Relaxed surfaces of Zr9O2N4 (C2/m)

Miller indices refer to the conventional cell with roughly a = 5.7 Å, b = 9.8 Å, c = 7.9 Å, beta = 90.1°. A slab's termination, or an adsorbate's site, needn't be the most stable one. Unless it was free, the lattice is the bulk crystal's, which may come from another functional.

A (001) slab (4 N, 2 O and 9 Zr atoms), relaxed in RPBE with the first 7 atoms held:
15
Lattice="5.6128 0 0 -2.8064 4.9078 0 0 0 23.0792" pbc="T T F"
N 0.913 1.645 6.833
Zr -0.008 0.043 7.715
Zr 2.755 1.637 7.738
Zr -0.009 3.241 7.727
Zr 1.836 0 10.334
Zr -0.916 1.657 10.338
Zr 1.89 3.251 10.338
N 0.961 1.642 11.725
N 3.726 3.29 11.733
O 0.928 4.858 11.728
Zr 2.72 1.708 13.092
Zr 0.033 3.274 13.082
Zr -2.757 4.822 13.091
N 1.867 3.269 14.08
O -0.925 4.901 14.058

A (001) slab with CO added as an adsorbate (1 C, 4 N, 3 O and 9 Zr atoms), relaxed in RPBE with the first 11 atoms held:
17
Lattice="5.6128 0 0 -2.8064 4.9078 0 0 0 23.0792" pbc="T T F"
N 1.863 3.268 6.485
O -0.93 4.9 6.506
Zr 2.718 1.704 7.47
Zr 0.029 3.269 7.476
Zr 2.85 4.821 7.469
O 3.727 0 8.78
N 0.938 1.625 8.839
N -1.869 3.282 8.839
Zr 1.836 0 10.245
Zr -0.916 1.657 10.241
Zr 1.89 3.251 10.241
Zr 0.014 3.31 12.713
Zr 2.77 4.844 12.768
Zr 2.701 1.615 13.146
N 0.719 1.653 14.039
C -0.654 1.572 14.111
O -1.394 2.691 14.437

A (001) slab with CO added as an adsorbate (1 C, 4 N, 3 O and 9 Zr atoms), relaxed in RPBE with the first 11 atoms held:
17
Lattice="5.6128 0 0 -2.8064 4.9078 0 0 0 23.0792" pbc="T T F"
N 1.863 3.268 6.485
O -0.93 4.9 6.506
Zr 2.718 1.704 7.47
Zr 0.029 3.269 7.476
Zr 2.85 4.821 7.469
O 3.727 0 8.78
N 0.938 1.625 8.839
N -1.869 3.282 8.839
Zr 1.836 0 10.245
Zr -0.916 1.657 10.241
Zr 1.89 3.251 10.241
Zr 2.767 1.606 12.781
Zr -0.069 3.233 12.895
Zr -0.013 0.056 13.271
N 1.018 1.685 13.759
C -1.767 3.159 14.229
O 3.002 3.635 15.048

A (001) slab (4 N, 2 O and 9 Zr atoms), relaxed in RPBE with the first 11 atoms held:
15
Lattice="5.6128 0 0 -2.8064 4.9078 0 0 0 23.0792" pbc="T T F"
N 1.863 3.268 6.485
O -0.93 4.9 6.506
Zr 2.718 1.704 7.47
Zr 0.029 3.269 7.476
Zr 2.85 4.821 7.469
O 3.727 0 8.78
N 0.938 1.625 8.839
N -1.869 3.282 8.839
Zr 1.836 0 10.245
Zr -0.916 1.657 10.241
Zr 1.89 3.251 10.241
Zr 2.754 1.638 12.84
Zr -0.006 3.243 12.846
Zr -0.006 0.044 12.861
N 0.913 1.647 13.746
